Relaxed surfaces of PRhIr (F-43m)

Miller indices refer to the conventional cell with roughly a = 5.5 Å. A slab's termination, or an adsorbate's site, needn't be the most stable one. Unless it was free, the lattice is the bulk crystal's, which may come from another functional.

A (100) slab (6 Ir, 6 P and 6 Rh atoms), relaxed in RPBE:
18
Lattice="5.5899 0 0 0 5.5899 0 0 0 22.7248" pbc="T T F"
P 0 0 7.521
Rh 1.451 1.463 8.582
Rh 4.139 4.127 8.582
Ir 4.188 1.394 8.653
Ir 1.402 4.196 8.653
P 0 2.795 9.949
P 2.795 0 9.95
Ir 1.409 1.397 11.362
Rh 4.219 1.397 11.362
Rh 1.371 4.192 11.362
Ir 4.181 4.192 11.362
P 0 0 12.776
P 2.795 2.795 12.775
Rh 1.451 1.332 14.143
Ir 4.188 1.401 14.071
Ir 1.402 4.189 14.071
Rh 4.139 4.258 14.143
P 0 2.795 15.204

A (100) slab with H added as an adsorbate (1 H, 6 Ir, 6 P and 6 Rh atoms), relaxed in RPBE with the first 11 atoms held:
19
Lattice="5.5899 0 0 0 5.5899 0 0 0 22.7248" pbc="T T F"
P 0 0 6.271
Rh 1.451 1.463 7.332
Rh 4.139 4.127 7.332
Ir 4.188 1.394 7.403
Ir 1.402 4.196 7.403
P 2.795 0 8.7
P 0 2.795 8.699
Ir 1.409 1.397 10.112
Rh 4.219 1.397 10.112
Rh 1.371 4.192 10.112
Ir 4.181 4.192 10.112
P 0.002 0.003 11.528
P 2.799 2.794 11.523
Rh 1.432 1.367 12.901
Ir 4.183 1.393 12.854
Ir 1.411 4.196 12.861
Rh 4.171 4.229 12.901
H 2.689 5.474 13.359
P 5.588 2.789 13.998

A (100) slab with S added as an adsorbate (6 Ir, 6 P, 6 Rh and 1 S atoms), relaxed in RPBE with the first 11 atoms held:
19
Lattice="5.5899 0 0 0 5.5899 0 0 0 22.7248" pbc="T T F"
P 0 0 6.271
Rh 1.451 1.463 7.332
Rh 4.139 4.127 7.332
Ir 4.188 1.394 7.403
Ir 1.402 4.196 7.403
P 2.795 0 8.7
P 0 2.795 8.699
Ir 1.409 1.397 10.112
Rh 4.219 1.397 10.112
Rh 1.371 4.192 10.112
Ir 4.181 4.192 10.112
P 0 0 11.495
P 2.795 2.795 11.494
Rh 1.402 1.385 12.939
Ir 4.17 1.385 12.917
Ir 1.421 4.205 12.917
Rh 4.19 4.205 12.939
P 0.001 2.795 14.088
S 2.796 0 14.264
